Relaxed crystal structures

Ca2BN2F (Immm), relaxed in r2SCAN:
{"group": "Immm", "cell": {"a": 3.621, "b": 5.082, "c": 8.955}, "sites": [["Ca", "4i", 0, 0, 0.32], ["B", "2b", 0, 0.5, 0.5], ["N", "4j", 0.5, 0, 0.1498], ["F", "2d", 0.5, 0, 0.5]]}

Ca2BN2F (P4/nmm), relaxed in r2SCAN:
{"group": "P4/nmm", "origin": 2, "cell": {"a": 3.56, "c": 12.848}, "sites": [["Ca", "2c", 0.25, 0.25, 0.1093], ["Ca", "2c", 0.25, 0.25, 0.4073], ["B", "2c", 0.25, 0.25, 0.6985], ["N", "2c", 0.25, 0.25, 0.8005], ["N", "2c", 0.25, 0.25, 0.5914], ["F", "2a", 0.75, 0.25, 0]]}

Ca2BN2Cl (Pnma), relaxed in PBEsol:
{"group": "Pnma", "cell": {"a": 11.543, "b": 3.857, "c": 8.945}, "sites": [["Ca", "4c", 0.1701, 0.25, 0.0493], ["Ca", "4c", 0.5893, 0.25, 0.8902], ["B", "4c", 0.3348, 0.25, 0.8184], ["N", "4c", 0.3777, 0.25, 0.959], ["N", "4c", 0.2868, 0.25, 0.6823], ["Cl", "4c", 0.9389, 0.25, 0.1526]]}

Ca2BN2Cl (R-3m), relaxed in PBEsol:
{"group": "R-3m", "cell": {"a": 3.785, "c": 24.897}, "sites": [["Ca", "6c", 0, 0, 0.2473], ["B", "3a", 0, 0, 0], ["N", "6c", 0, 0, 0.054], ["Cl", "3b", 0, 0, 0.5]]}

Ca2BN2F (R-3m), relaxed in r2SCAN:
{"group": "R-3m", "cell": {"a": 3.718, "c": 22.395}, "sites": [["Ca", "6c", 0, 0, 0.2358], ["B", "3a", 0, 0, 0], ["N", "6c", 0, 0, 0.0597], ["F", "3b", 0, 0, 0.5]]}

Ca2BN2Cl (C2/m), relaxed in r2SCAN:
{"group": "C2/m", "cell": {"a": 9.908, "b": 3.815, "c": 7.189, "beta": 115.89}, "sites": [["Ca", "4i", 0.2113, 0, 0.7885], ["B", "2a", 0, 0, 0], ["N", "4i", 0.1488, 0, 0.0681], ["Cl", "2d", 0, 0.5, 0.5]]}

Ca2BN2I (C2/m), relaxed in r2SCAN:
{"group": "C2/m", "cell": {"a": 9.58, "b": 4.055, "c": 7.111, "beta": 106.66}, "sites": [["Ca", "4i", 0.2502, 0, 0.8057], ["B", "2a", 0, 0, 0], ["N", "4i", 0.1453, 0, 0.0648], ["I", "2d", 0, 0.5, 0.5]]}

Sr2BN2F (P4/nmm), relaxed in r2SCAN:
{"group": "P4/nmm", "origin": 2, "cell": {"a": 3.791, "c": 13.295}, "sites": [["Sr", "2c", 0.25, 0.25, 0.1136], ["Sr", "2c", 0.25, 0.25, 0.4017], ["B", "2c", 0.25, 0.25, 0.6947], ["N", "2c", 0.25, 0.25, 0.7939], ["N", "2c", 0.25, 0.25, 0.5916], ["F", "2a", 0.75, 0.25, 0]]}
